Relaxed structures from a DFT study of Nb on Ru's site at the prismatic ⟨a⟩ edge dislocation in Ru (P63/mmc)

They can include metastable forms and reference structures, such as a clean host or a free molecule. Learned potentials proposed many of the starting structures, and made any amorphous part.

The defect in the dipole's cell (NbRu647), relaxed in PBEsol with the first 430 atoms held:
648
Lattice="36.5623 0 0 1.2785 27.9945 0 0 0 8.4954" pbc="T T T"
Ru 24.765 1.202 0.001
Ru 27.54 1.221 0.001
Ru 21.99 1.262 0.001
Ru 30.333 1.317 0.001
Ru 19.19 1.385 0.001
Ru 33.139 1.44 0.001
Ru 16.396 1.511 0.001
Ru 13.59 1.647 0.001
Ru 35.95 1.571 0.001
Ru 10.767 1.772 0.001
Ru 26.142 3.534 0.001
Ru 20.654 3.629 0.001
Ru 23.401 3.554 0.001
Ru 28.887 3.576 0.001
Ru 17.89 3.741 0.001
Ru 31.65 3.666 0.001
Ru 34.426 3.784 0.001
Ru 0.657 3.914 0.001
Ru 15.121 3.865 0.001
Ru 12.313 3.998 0.001
Ru 3.474 4.056 0.001
Ru 9.509 4.143 0.001
Ru 6.395 4.243 0.001
Ru 22.066 5.915 0.001
Ru 24.777 5.869 0.001
Ru 27.488 5.876 0.001
Ru 30.207 5.932 0.001
Ru 19.352 6 0.001
Ru 32.933 6.026 0.001
Ru 16.627 6.112 0.001
Ru 35.669 6.143 0.001
Ru 13.882 6.231 0.001
Ru 1.887 6.271 0.001
Ru 4.671 6.44 0
Ru 8.126 6.424 0.002
Ru 11.076 6.373 0.001
Ru 23.445 8.224 0.001
Ru 26.122 8.202 0.002
Ru 28.802 8.229 0.001
Ru 20.774 8.295 0.001
Ru 31.477 8.304 0.001
Ru 18.115 8.397 0.001
Ru 34.137 8.417 0.001
Ru 15.479 8.521 0.001
Ru 36.764 8.554 0.001
Ru 2.775 8.739 0.001
Ru 12.884 8.674 0.001
Ru 5.314 8.927 0
Ru 10.343 8.872 0.001
Ru 7.816 8.973 0
Ru 24.787 10.545 0.002
Ru 27.44 10.544 0.001
Ru 22.142 10.601 0.001
Ru 30.089 10.6 0.002
Ru 19.509 10.702 0.001
Ru 32.725 10.705 0.001
Ru 16.89 10.828 0.001
Ru 35.343 10.842 0.001
Ru 1.378 11.002 0.001
Ru 14.286 10.968 0.001
Ru 11.699 11.111 0
Ru 23.478 12.915 0.002
Ru 26.106 12.871 0.002
Ru 28.738 12.902 0.002
Ru 20.863 13.015 0.002
Ru 31.356 13.002 0.001
Ru 18.256 13.143 0.001
Ru 33.964 13.14 0.001
Ru 15.657 13.281 0.001
Ru 24.801 15.219 0.002
Ru 27.408 15.195 0.002
Ru 22.201 15.318 0.001
Ru 30.01 15.296 0.002
Ru 32.605 15.429 0.001
Ru 19.609 15.453 0.001
Ru 17.01 15.596 0.001
Ru 26.113 17.502 0.002
Ru 23.556 17.621 0.002
Ru 28.656 17.57 0.002
Ru 31.23 17.734 0.002
Ru 20.979 17.776 0.001
Ru 18.384 17.911 0.001
Ru 24.909 19.923 0.001
Ru 22.401 20.035 0.002
Ru 27.337 19.977 0.003
Ru 29.827 19.96 0.001
Ru 19.825 20.2 0.001
Ru 32.367 20.16 0.001
Ru 17.189 20.329 0.001
Ru 24.338 22.386 0.001
Ru 27.632 22.355 0.001
Ru 30.596 22.431 0.001
Ru 21.509 22.469 0.001
Ru 18.721 22.591 0.001
Ru 26.011 24.479 0.002
Ru 28.972 24.601 0.001
Ru 23.066 24.681 0.001
Ru 20.261 24.809 0.001
Ru 31.834 24.757 0.001
Ru 17.467 24.945 0.001
Ru 24.633 26.893 0.001
Ru 27.444 26.863 0.001
Ru 21.782 27.03 0.001
Ru 30.282 26.962 0.001
Ru 33.114 27.098 0.001
Ru 18.981 27.157 0.001
Ru 16.175 27.292 0.001
Ru 26.152 0.435 2.125
Ru 23.372 0.461 2.125
Ru 28.958 0.516 2.125
Ru 20.559 0.578 2.125
Ru 31.766 0.639 2.125
Ru 17.763 0.703 2.125
Ru 14.957 0.839 2.125
Ru 34.579 0.771 2.125
Ru 12.157 0.965 2.125
Ru 22.014 2.82 2.125
Ru 24.768 2.768 2.125
Ru 27.522 2.782 2.125
Ru 19.245 2.928 2.125
Ru 30.288 2.863 2.125
Ru 16.472 3.05 2.125
Ru 33.07 2.978 2.125
Ru 35.86 3.106 2.125
Ru 2.108 3.243 2.125
Ru 13.678 3.187 2.125
Ru 10.872 3.315 2.124
Ru 4.968 3.399 2.125
Ru 7.934 3.515 2.124
Ru 23.413 5.112 2.125
Ru 26.134 5.093 2.125
Ru 28.861 5.13 2.125
Ru 20.689 5.183 2.125
Ru 31.595 5.213 2.125
Ru 17.957 5.288 2.125
Ru 34.339 5.323 2.125
Ru 0.541 5.446 2.125
Ru 15.217 5.404 2.125
Ru 12.43 5.527 2.125
Ru 3.346 5.568 2.125
Ru 6.318 5.638 2.125
Ru 9.603 5.611 2.124
Ru 24.779 7.427 2.125
Ru 27.469 7.432 2.125
Ru 22.092 7.472 2.125
Ru 30.161 7.484 2.125
Ru 19.414 7.556 2.125
Ru 32.845 7.577 2.125
Ru 16.748 7.666 2.125
Ru 35.508 7.695 2.125
Ru 1.57 7.84 2.125
Ru 14.112 7.795 2.125
Ru 4.108 8.04 2.125
Ru 6.596 8.019 2.122
Ru 11.534 7.96 2.124
Ru 9.025 8.075 2.125
Ru 23.453 9.779 2.125
Ru 26.115 9.755 2.125
Ru 28.778 9.782 2.125
Ru 20.803 9.855 2.125
Ru 31.433 9.858 2.125
Ru 18.169 9.961 2.125
Ru 34.069 9.974 2.125
Ru 15.552 10.085 2.125
Ru 36.681 10.11 2.125
Ru 12.957 10.219 2.124
Ru 2.706 10.267 2.124
Ru 10.38 10.374 2.124
Ru 24.786 12.099 2.125
Ru 27.429 12.095 2.126
Ru 22.152 12.162 2.125
Ru 30.068 12.155 2.125
Ru 19.533 12.269 2.125
Ru 32.691 12.267 2.125
Ru 16.926 12.399 2.125
Ru 35.298 12.409 2.125
Ru 14.328 12.541 2.125
Ru 26.103 14.41 2.126
Ru 28.726 14.444 2.126
Ru 23.483 14.462 2.125
Ru 20.877 14.573 2.125
Ru 31.336 14.554 2.125
Ru 18.28 14.714 2.125
Ru 33.936 14.703 2.125
Ru 15.679 14.852 2.125
Ru 27.396 16.73 2.126
Ru 24.816 16.764 2.125
Ru 29.973 16.85 2.126
Ru 22.238 16.884 2.125
Ru 19.65 17.027 2.125
Ru 32.559 16.998 2.125
Ru 17.046 17.167 2.125
Ru 26.119 19.024 2.126
Ru 23.592 19.123 2.125
Ru 28.622 19.073 2.126
Ru 21.052 19.321 2.125
Ru 31.161 19.262 2.125
Ru 18.457 19.474 2.125
Ru 22.864 21.622 2.125
Ru 25.816 21.575 2.124
Ru 29.276 21.558 2.126
Ru 32.054 21.729 2.125
Ru 20.056 21.765 2.125
Ru 17.312 21.883 2.125
Ru 27.551 23.753 2.124
Ru 24.431 23.853 2.125
Ru 30.466 23.945 2.125
Ru 21.627 23.997 2.125
Ru 18.818 24.131 2.125
Ru 26.044 26.086 2.125
Ru 23.173 26.223 2.125
Ru 28.871 26.155 2.125
Ru 20.35 26.348 2.125
Ru 31.738 26.294 2.125
Ru 17.544 26.485 2.125
Ru 24.765 1.202 4.249
Ru 27.54 1.221 4.249
Ru 21.99 1.262 4.249
Ru 30.333 1.317 4.249
Ru 19.19 1.385 4.249
Ru 33.139 1.44 4.249
Ru 16.396 1.511 4.249
Ru 13.59 1.647 4.249
Ru 35.95 1.571 4.249
Ru 10.767 1.772 4.249
Ru 26.142 3.534 4.249
Ru 20.654 3.629 4.249
Ru 23.401 3.554 4.249
Ru 28.887 3.576 4.249
Ru 17.89 3.741 4.249
Ru 31.65 3.666 4.249
Ru 34.426 3.784 4.249
Ru 0.657 3.914 4.249
Ru 15.121 3.864 4.249
Ru 12.313 3.998 4.249
Ru 3.474 4.056 4.248
Ru 9.509 4.143 4.249
Ru 6.395 4.243 4.249
Ru 22.066 5.915 4.249
Ru 24.777 5.869 4.249
Ru 27.488 5.876 4.249
Ru 30.207 5.932 4.249
Ru 19.352 6 4.249
Ru 32.933 6.026 4.249
Ru 16.627 6.112 4.249
Ru 35.669 6.143 4.249
Ru 13.882 6.231 4.248
Ru 1.887 6.271 4.248
Ru 4.671 6.439 4.248
Ru 8.126 6.424 4.25
Ru 11.076 6.373 4.249
Ru 23.445 8.224 4.249
Ru 26.122 8.202 4.249
Ru 28.802 8.229 4.249
Ru 20.774 8.295 4.249
Ru 31.477 8.304 4.249
Ru 18.115 8.397 4.249
Ru 34.137 8.417 4.249
Ru 15.479 8.521 4.249
Ru 36.764 8.554 4.249
Ru 2.775 8.739 4.248
Ru 12.884 8.674 4.248
Ru 5.314 8.927 4.248
Ru 10.343 8.872 4.249
Ru 7.816 8.973 4.247
Ru 24.787 10.545 4.249
Ru 27.44 10.544 4.249
Ru 22.142 10.601 4.249
Ru 30.089 10.6 4.249
Ru 19.509 10.702 4.249
Ru 32.725 10.705 4.249
Ru 16.89 10.828 4.249
Ru 35.343 10.842 4.249
Ru 1.378 11.002 4.248
Ru 14.286 10.968 4.249
Ru 11.699 11.111 4.248
Ru 23.478 12.915 4.249
Ru 26.106 12.871 4.249
Ru 28.738 12.902 4.249
Ru 20.863 13.015 4.249
Ru 31.356 13.002 4.249
Ru 18.256 13.143 4.249
Ru 33.964 13.14 4.249
Ru 15.657 13.281 4.249
Ru 24.801 15.219 4.25
Ru 27.408 15.195 4.249
Ru 22.201 15.318 4.249
Ru 30.01 15.296 4.249
Ru 32.605 15.429 4.249
Ru 19.609 15.453 4.249
Ru 17.01 15.596 4.249
Ru 26.113 17.502 4.25
Ru 23.556 17.621 4.249
Ru 28.656 17.57 4.25
Ru 31.23 17.734 4.249
Ru 20.979 17.776 4.249
Ru 18.384 17.911 4.249
Ru 24.909 19.923 4.249
Ru 22.401 20.035 4.249
Ru 29.827 19.96 4.249
Ru 19.825 20.2 4.249
Ru 32.367 20.16 4.249
Ru 17.189 20.329 4.249
Ru 24.338 22.386 4.249
Ru 27.632 22.355 4.248
Ru 30.596 22.431 4.249
Ru 21.509 22.469 4.249
Ru 18.721 22.591 4.249
Ru 26.011 24.479 4.25
Ru 28.972 24.601 4.249
Ru 23.066 24.681 4.249
Ru 20.261 24.809 4.249
Ru 31.834 24.757 4.249
Ru 17.467 24.945 4.249
Ru 24.633 26.893 4.249
Ru 27.444 26.863 4.249
Ru 21.782 27.03 4.249
Ru 30.282 26.962 4.249
Ru 33.114 27.098 4.249
Ru 18.981 27.157 4.249
Ru 16.175 27.292 4.249
Ru 27.337 19.977 4.251
Ru 26.152 0.435 6.373
Ru 23.372 0.461 6.373
Ru 28.958 0.516 6.373
Ru 20.559 0.578 6.373
Ru 31.766 0.639 6.373
Ru 17.763 0.703 6.373
Ru 14.957 0.839 6.372
Ru 34.579 0.771 6.373
Ru 12.157 0.965 6.373
Ru 22.014 2.82 6.373
Ru 24.768 2.768 6.373
Ru 27.522 2.782 6.373
Ru 19.245 2.928 6.373
Ru 30.288 2.863 6.373
Ru 16.472 3.05 6.373
Ru 33.07 2.978 6.373
Ru 35.86 3.106 6.372
Ru 2.108 3.243 6.372
Ru 13.678 3.187 6.373
Ru 10.872 3.315 6.372
Ru 4.968 3.399 6.372
Ru 7.934 3.515 6.372
Ru 23.413 5.112 6.373
Ru 26.134 5.093 6.373
Ru 28.861 5.13 6.373
Ru 20.689 5.183 6.373
Ru 31.595 5.213 6.373
Ru 17.957 5.288 6.373
Ru 34.339 5.323 6.372
Ru 0.541 5.446 6.372
Ru 15.217 5.404 6.373
Ru 12.43 5.527 6.373
Ru 3.346 5.568 6.373
Ru 6.318 5.638 6.373
Ru 9.602 5.611 6.372
Ru 24.779 7.427 6.373
Ru 27.469 7.432 6.373
Ru 22.092 7.472 6.373
Ru 30.161 7.484 6.373
Ru 19.414 7.556 6.373
Ru 32.845 7.577 6.372
Ru 16.748 7.666 6.373
Ru 35.508 7.695 6.373
Ru 1.57 7.84 6.373
Ru 14.112 7.795 6.372
Ru 4.108 8.04 6.372
Ru 6.596 8.019 6.37
Ru 11.534 7.96 6.372
Ru 9.025 8.075 6.372
Ru 23.453 9.779 6.373
Ru 26.115 9.755 6.373
Ru 28.778 9.782 6.373
Ru 20.803 9.855 6.373
Ru 31.433 9.858 6.373
Ru 18.169 9.961 6.373
Ru 34.069 9.974 6.373
Ru 15.552 10.085 6.372
Ru 36.681 10.11 6.372
Ru 12.957 10.219 6.372
Ru 2.706 10.267 6.372
Ru 10.38 10.374 6.372
Ru 24.786 12.099 6.373
Ru 27.429 12.095 6.373
Ru 22.152 12.162 6.373
Ru 30.068 12.155 6.373
Ru 19.533 12.269 6.373
Ru 32.691 12.267 6.373
Ru 16.926 12.399 6.372
Ru 35.298 12.409 6.372
Ru 14.328 12.541 6.372
Ru 26.103 14.41 6.373
Ru 28.726 14.444 6.373
Ru 23.483 14.462 6.373
Ru 20.877 14.573 6.373
Ru 31.336 14.554 6.373
Ru 18.28 14.714 6.372
Ru 33.936 14.703 6.373
Ru 15.679 14.852 6.372
Ru 27.396 16.73 6.373
Ru 24.816 16.764 6.373
Ru 29.973 16.85 6.373
Ru 22.238 16.884 6.373
Ru 19.65 17.027 6.373
Ru 32.559 16.998 6.373
Ru 17.046 17.167 6.372
Ru 26.119 19.024 6.374
Ru 23.592 19.123 6.373
Ru 28.622 19.073 6.373
Ru 21.052 19.321 6.373
Ru 31.161 19.262 6.373
Ru 18.457 19.474 6.373
Ru 22.864 21.622 6.372
Ru 25.816 21.575 6.371
Ru 29.276 21.558 6.373
Ru 32.054 21.729 6.372
Ru 20.056 21.765 6.373
Ru 17.312 21.883 6.372
Ru 27.551 23.753 6.372
Ru 24.431 23.853 6.372
Ru 30.466 23.945 6.373
Ru 21.627 23.997 6.372
Ru 18.818 24.131 6.372
Ru 26.044 26.086 6.373
Ru 23.173 26.223 6.373
Ru 28.871 26.155 6.373
Ru 20.35 26.348 6.372
Ru 31.738 26.294 6.373
Ru 17.544 26.485 6.372
Ru 2.202 1.707 0.001
Ru 5.069 1.846 0.001
Ru 7.899 1.911 0.001
Ru 3.964 11.149 0
Ru 9.12 11.23 0
Ru 6.54 11.266 0
Ru 36.562 13.295 0.001
Ru 2.599 13.444 0.001
Ru 13.06 13.421 0.001
Ru 10.454 13.532 0.001
Ru 5.21 13.552 0
Ru 7.834 13.585 0
Ru 35.199 15.589 0.001
Ru 1.244 15.731 0.001
Ru 14.405 15.724 0.001
Ru 3.866 15.836 0.001
Ru 11.786 15.832 0.001
Ru 6.507 15.9 0.001
Ru 9.154 15.89 0.001
Ru 33.816 17.889 0.001
Ru 15.769 18.034 0.001
Ru 36.429 18.024 0.001
Ru 2.501 18.138 0.001
Ru 13.135 18.14 0.001
Ru 5.162 18.199 0
Ru 7.819 18.224 0.001
Ru 10.487 18.214 0.001
Ru 34.989 20.304 0.001
Ru 1.085 20.423 0.001
Ru 14.526 20.439 0.001
Ru 3.763 20.526 0
Ru 11.853 20.524 0.001
Ru 6.468 20.566 0
Ru 9.171 20.583 0
Ru 33.398 22.553 0.001
Ru 15.983 22.707 0.001
Ru 36.159 22.677 0.001
Ru 2.341 22.787 0.001
Ru 13.252 22.813 0.001
Ru 5.056 22.872 0
Ru 7.825 22.909 0
Ru 10.528 22.885 0.001
Ru 34.64 24.894 0.001
Ru 37.429 25.022 0.001
Ru 3.645 25.141 0.001
Ru 14.696 25.067 0.001
Ru 6.417 25.218 0.001
Ru 9.176 25.235 0.001
Ru 11.927 25.177 0.001
Ru 35.923 27.229 0.001
Ru 2.171 27.362 0.001
Ru 13.381 27.418 0.001
Ru 4.982 27.484 0.001
Ru 10.569 27.536 0.001
Ru 7.786 27.563 0.001
Ru 0.825 0.903 2.125
Ru 3.659 1.04 2.124
Ru 6.496 1.137 2.124
Ru 9.309 1.103 2.125
Ru 5.28 10.429 2.124
Ru 7.823 10.494 2.124
Ru 1.331 12.57 2.125
Ru 3.926 12.703 2.124
Ru 11.735 12.677 2.125
Ru 6.529 12.801 2.124
Ru 9.136 12.776 2.123
Ru 36.532 14.857 2.124
Ru 2.576 14.992 2.124
Ru 13.075 14.978 2.124
Ru 5.197 15.092 2.124
Ru 7.832 15.122 2.125
Ru 10.462 15.076 2.124
Ru 35.154 17.155 2.124
Ru 1.209 17.292 2.125
Ru 14.43 17.291 2.124
Ru 3.844 17.392 2.122
Ru 9.154 17.444 2.122
Ru 11.797 17.393 2.125
Ru 6.497 17.458 2.127
Ru 33.733 19.445 2.125
Ru 15.823 19.598 2.125
Ru 36.356 19.58 2.124
Ru 2.452 19.693 2.122
Ru 13.169 19.698 2.124
Ru 5.119 19.757 2.099
Ru 7.833 19.784 2.098
Ru 10.501 19.77 2.122
Ru 34.831 21.856 2.124
Ru 1.001 21.973 2.125
Ru 14.587 21.995 2.124
Ru 3.734 22.063 2.126
Ru 6.45 22.144 2.097
Ru 9.158 22.125 2.126
Ru 11.877 22.081 2.125
Ru 33.283 24.086 2.125
Ru 36.073 24.216 2.125
Ru 2.286 24.335 2.125
Ru 16.05 24.254 2.125
Ru 5.046 24.43 2.121
Ru 10.541 24.445 2.125
Ru 13.287 24.367 2.125
Ru 7.802 24.471 2.121
Ru 34.551 26.429 2.125
Ru 14.75 26.611 2.124
Ru 37.362 26.56 2.124
Ru 3.603 26.688 2.124
Ru 11.95 26.734 2.124
Ru 6.399 26.779 2.125
Ru 9.176 26.801 2.124
Ru 2.203 1.707 4.248
Ru 5.069 1.845 4.248
Ru 7.897 1.911 4.248
Ru 3.964 11.15 4.248
Ru 9.12 11.231 4.248
Ru 6.541 11.266 4.248
Ru 36.562 13.296 4.248
Ru 2.601 13.446 4.248
Ru 13.06 13.422 4.248
Ru 5.21 13.549 4.248
Ru 10.453 13.534 4.248
Ru 7.835 13.582 4.248
Ru 35.199 15.589 4.249
Ru 1.242 15.728 4.248
Ru 14.405 15.725 4.248
Ru 3.863 15.837 4.249
Ru 11.788 15.829 4.248
Ru 6.508 15.9 4.248
Ru 9.157 15.891 4.248
Ru 33.816 17.888 4.249
Ru 15.769 18.033 4.249
Ru 36.425 18.022 4.248
Ru 2.501 18.139 4.248
Ru 13.138 18.138 4.248
Ru 5.15 18.186 4.248
Ru 7.831 18.213 4.248
Ru 10.486 18.216 4.248
Ru 34.992 20.304 4.249
Ru 1.083 20.42 4.248
Ru 14.523 20.439 4.248
Ru 3.746 20.52 4.248
Ru 11.854 20.52 4.248
Nb 6.469 20.573 4.248
Ru 9.19 20.577 4.248
Ru 33.399 22.553 4.249
Ru 15.982 22.707 4.249
Ru 36.155 22.678 4.249
Ru 2.342 22.787 4.248
Ru 13.256 22.814 4.248
Ru 5.051 22.891 4.248
Ru 7.83 22.929 4.248
Ru 10.527 22.886 4.248
Ru 34.641 24.894 4.249
Ru 37.425 25.024 4.249
Ru 3.647 25.145 4.249
Ru 14.695 25.068 4.249
Ru 6.416 25.217 4.248
Ru 9.174 25.239 4.248
Ru 11.93 25.178 4.248
Ru 35.923 27.229 4.249
Ru 2.174 27.36 4.249
Ru 13.38 27.418 4.249
Ru 4.98 27.488 4.248
Ru 10.568 27.534 4.248
Ru 7.788 27.567 4.248
Ru 0.826 0.903 6.372
Ru 3.659 1.04 6.373
Ru 6.496 1.137 6.373
Ru 9.308 1.103 6.372
Ru 5.28 10.429 6.372
Ru 7.823 10.494 6.372
Ru 1.331 12.57 6.372
Ru 3.926 12.703 6.373
Ru 11.735 12.677 6.372
Ru 6.529 12.801 6.372
Ru 9.136 12.776 6.372
Ru 36.532 14.857 6.373
Ru 2.576 14.992 6.372
Ru 13.075 14.978 6.373
Ru 5.197 15.092 6.372
Ru 7.832 15.122 6.372
Ru 10.462 15.076 6.372
Ru 35.154 17.155 6.373
Ru 1.209 17.292 6.372
Ru 14.429 17.291 6.373
Ru 3.844 17.392 6.375
Ru 9.154 17.444 6.374
Ru 11.797 17.393 6.372
Ru 6.497 17.458 6.37
Ru 33.733 19.445 6.372
Ru 15.823 19.598 6.372
Ru 36.357 19.58 6.373
Ru 2.452 19.693 6.374
Ru 13.169 19.698 6.373
Ru 5.119 19.757 6.398
Ru 7.833 19.784 6.398
Ru 10.501 19.77 6.375
Ru 34.831 21.856 6.373
Ru 1.001 21.973 6.372
Ru 14.587 21.995 6.373
Ru 3.734 22.063 6.37
Ru 6.45 22.144 6.399
Ru 9.158 22.125 6.37
Ru 11.877 22.081 6.372
Ru 33.283 24.086 6.373
Ru 36.073 24.216 6.373
Ru 2.286 24.335 6.372
Ru 16.05 24.254 6.373
Ru 5.046 24.43 6.375
Ru 10.54 24.445 6.372
Ru 13.287 24.367 6.372
Ru 7.802 24.471 6.375
Ru 34.552 26.429 6.373
Ru 14.75 26.611 6.373
Ru 37.362 26.56 6.373
Ru 3.603 26.688 6.373
Ru 11.95 26.734 6.373
Ru 6.399 26.779 6.372
Ru 9.176 26.801 6.373

The defect in the perfect supercell (NbRu255), relaxed in PBEsol with the first 38 atoms held:
256
Lattice="21.528 0 0 10.764 18.6438 0 0 0 8.4954" pbc="T T T"
Ru 10.762 1.553 0
Ru 10.762 6.214 0
Ru 9.417 8.544 0
Ru 12.108 8.544 0
Ru 16.144 10.874 0
Ru 26.908 10.874 0
Ru 20.181 13.205 0
Ru 22.872 13.205 0
Ru 21.526 15.535 0
Ru 10.766 3.108 2.124
Ru 10.766 7.769 2.124
Ru 6.729 10.1 2.124
Ru 14.802 10.1 2.124
Ru 18.839 12.43 2.124
Ru 21.53 12.43 2.124
Ru 24.221 12.43 2.124
Ru 20.184 14.761 2.124
Ru 22.875 14.761 2.124
Ru 21.53 17.091 2.124
Ru 10.762 1.553 4.248
Ru 10.762 6.214 4.248
Ru 9.417 8.544 4.248
Ru 12.108 8.544 4.248
Ru 16.144 10.874 4.248
Ru 26.908 10.874 4.248
Ru 20.181 13.205 4.248
Ru 22.872 13.205 4.248
Ru 21.526 15.535 4.248
Ru 10.766 3.108 6.372
Ru 10.766 7.769 6.372
Ru 6.729 10.1 6.372
Ru 14.802 10.1 6.372
Ru 18.839 12.43 6.372
Ru 21.53 12.43 6.372
Ru 24.221 12.43 6.372
Ru 20.184 14.761 6.372
Ru 22.875 14.761 6.372
Ru 21.53 17.091 6.372
Ru 5.389 1.55 0
Ru 16.135 1.55 0.001
Ru 2.721 1.56 0
Ru 8.072 1.553 0
Ru 13.452 1.552 0
Ru 18.801 1.558 -0.001
Ru 4.038 3.885 0
Ru 6.731 3.885 0
Ru 9.417 3.883 0
Ru 12.107 3.883 0
Ru 14.794 3.885 0
Ru 17.486 3.884 0.001
Ru 20.159 3.906 0
Ru 22.894 3.907 0
Ru 5.384 6.217 0
Ru 8.072 6.214 0
Ru 13.452 6.214 0
Ru 16.14 6.216 0
Ru 18.832 6.224 0
Ru 21.526 6.216 0
Ru 24.219 6.222 0
Ru 6.726 8.544 0
Ru 14.798 8.544 0
Ru 17.489 8.544 0
Ru 20.18 8.549 0
Ru 22.872 8.549 0
Ru 25.563 8.544 0
Ru 8.07 10.874 0
Ru 10.762 10.873 0
Ru 13.453 10.874 0
Ru 18.835 10.874 0
Ru 21.526 10.876 0
Ru 24.216 10.874 0
Ru 9.415 13.2 0
Ru 12.108 13.2 0
Ru 14.799 13.204 0
Ru 17.49 13.205 0
Ru 25.562 13.205 0
Ru 28.253 13.204 0
Ru 10.761 15.532 0
Ru 13.46 15.528 0
Ru 16.148 15.532 0
Ru 18.837 15.534 0
Ru 24.215 15.534 0
Ru 26.903 15.531 0
Ru 29.592 15.529 0
Ru 12.117 17.836 0
Ru 30.933 17.834 0
Ru 14.801 17.865 0
Ru 17.495 17.864 0
Ru 20.18 17.865 0
Ru 22.871 17.865 0
Ru 25.557 17.864 0
Ru 28.25 17.863 0
Ru 1.366 0.769 2.15
Ru 4.047 0.777 2.126
Ru 6.736 0.777 2.125
Ru 9.42 0.779 2.124
Ru 12.111 0.778 2.124
Ru 14.796 0.776 2.125
Ru 17.485 0.777 2.127
Ru 20.166 0.767 2.15
Ru 2.691 3.107 2.122
Ru 5.388 3.11 2.124
Ru 8.076 3.109 2.125
Ru 13.456 3.109 2.125
Ru 16.144 3.109 2.124
Ru 18.843 3.106 2.122
Ru 21.532 3.129 2.149
Ru 4.042 5.441 2.124
Ru 6.731 5.44 2.124
Ru 9.421 5.439 2.124
Ru 12.111 5.439 2.124
Ru 14.801 5.439 2.124
Ru 17.491 5.441 2.123
Ru 20.181 5.446 2.127
Ru 22.879 5.447 2.127
Ru 5.385 7.77 2.125
Ru 8.076 7.77 2.124
Ru 13.456 7.769 2.124
Ru 16.147 7.77 2.124
Ru 18.837 7.775 2.125
Ru 21.53 7.771 2.124
Ru 24.223 7.775 2.125
Ru 9.421 10.099 2.124
Ru 12.111 10.099 2.124
Ru 17.493 10.1 2.124
Ru 20.185 10.102 2.125
Ru 22.875 10.102 2.125
Ru 25.567 10.099 2.124
Ru 8.075 12.429 2.125
Ru 10.766 12.429 2.124
Ru 13.457 12.43 2.124
Ru 16.148 12.43 2.124
Ru 26.912 12.43 2.124
Ru 9.419 14.757 2.124
Ru 12.113 14.758 2.123
Ru 14.807 14.756 2.124
Ru 17.495 14.76 2.125
Ru 25.564 14.759 2.125
Ru 28.253 14.755 2.125
Ru 10.766 17.096 2.122
Ru 13.462 17.085 2.127
Ru 16.15 17.09 2.123
Ru 18.841 17.09 2.125
Ru 24.218 17.09 2.125
Ru 26.91 17.09 2.124
Ru 29.598 17.084 2.127
Ru 2.703 1.566 4.248
Ru 5.388 1.554 4.248
Ru 8.074 1.553 4.248
Ru 13.45 1.552 4.248
Ru 16.137 1.553 4.248
Ru 18.821 1.564 4.247
Ru 21.526 1.553 4.247
Ru 4.038 3.885 4.248
Ru 6.728 3.884 4.248
Ru 9.418 3.884 4.248
Ru 12.106 3.883 4.248
Ru 14.796 3.884 4.248
Ru 17.486 3.885 4.248
Ru 20.163 3.888 4.247
Ru 22.89 3.888 4.248
Ru 5.382 6.215 4.248
Ru 8.072 6.214 4.248
Ru 13.452 6.214 4.248
Ru 16.142 6.215 4.248
Ru 18.831 6.219 4.248
Ru 21.526 6.217 4.248
Ru 24.222 6.219 4.248
Ru 6.727 8.545 4.248
Ru 14.797 8.545 4.248
Ru 17.488 8.546 4.248
Ru 20.181 8.545 4.248
Ru 22.871 8.546 4.248
Ru 25.564 8.546 4.248
Ru 8.071 10.873 4.248
Ru 10.762 10.873 4.248
Ru 13.453 10.873 4.248
Ru 18.835 10.875 4.248
Ru 21.526 10.876 4.248
Ru 24.218 10.875 4.248
Ru 9.416 13.202 4.248
Ru 12.108 13.203 4.248
Ru 14.8 13.203 4.248
Ru 17.49 13.204 4.248
Ru 25.562 13.204 4.248
Ru 28.252 13.202 4.248
Ru 10.762 15.532 4.248
Ru 13.456 15.529 4.248
Ru 16.145 15.535 4.248
Ru 18.836 15.535 4.248
Ru 24.216 15.535 4.248
Ru 26.906 15.535 4.248
Ru 29.596 15.528 4.248
Ru 12.103 17.848 4.248
Ru 30.948 17.848 4.248
Ru 14.802 17.864 4.248
Ru 17.491 17.865 4.248
Ru 20.182 17.866 4.248
Ru 22.87 17.866 4.248
Ru 25.561 17.865 4.248
Ru 28.25 17.864 4.248
Ru 1.367 0.767 6.346
Ru 20.167 0.768 6.346
Ru 21.53 3.13 6.345
Ru 4.047 0.777 6.369
Ru 6.736 0.777 6.372
Ru 9.42 0.778 6.372
Ru 12.111 0.778 6.372
Ru 14.796 0.777 6.371
Ru 17.485 0.777 6.369
Ru 2.69 3.107 6.374
Ru 5.388 3.109 6.372
Ru 8.076 3.109 6.371
Ru 13.456 3.108 6.371
Ru 16.145 3.109 6.372
Ru 18.842 3.106 6.374
Ru 4.041 5.442 6.373
Ru 6.731 5.44 6.372
Ru 9.421 5.439 6.372
Ru 12.111 5.439 6.372
Ru 14.801 5.439 6.372
Ru 17.491 5.441 6.372
Ru 20.181 5.446 6.37
Ru 22.88 5.446 6.369
Ru 5.385 7.77 6.371
Ru 8.076 7.77 6.372
Ru 13.456 7.769 6.372
Ru 16.147 7.77 6.372
Ru 18.837 7.776 6.371
Ru 21.53 7.771 6.372
Ru 24.224 7.775 6.371
Ru 9.421 10.099 6.372
Ru 12.111 10.099 6.372
Ru 17.493 10.1 6.372
Ru 20.185 10.102 6.372
Ru 22.875 10.102 6.371
Ru 25.567 10.1 6.372
Ru 8.075 12.429 6.371
Ru 10.766 12.429 6.372
Ru 13.457 12.43 6.372
Ru 16.148 12.43 6.372
Ru 26.912 12.43 6.372
Ru 9.419 14.758 6.372
Ru 12.112 14.758 6.372
Ru 14.807 14.756 6.371
Ru 17.496 14.76 6.372
Ru 25.564 14.759 6.371
Ru 28.253 14.756 6.372
Ru 10.766 17.095 6.374
Ru 13.462 17.085 6.37
Ru 16.15 17.09 6.372
Ru 18.841 17.09 6.371
Ru 24.219 17.09 6.371
Ru 26.91 17.09 6.372
Ru 29.598 17.084 6.369
Nb 21.524 1.551 8.494
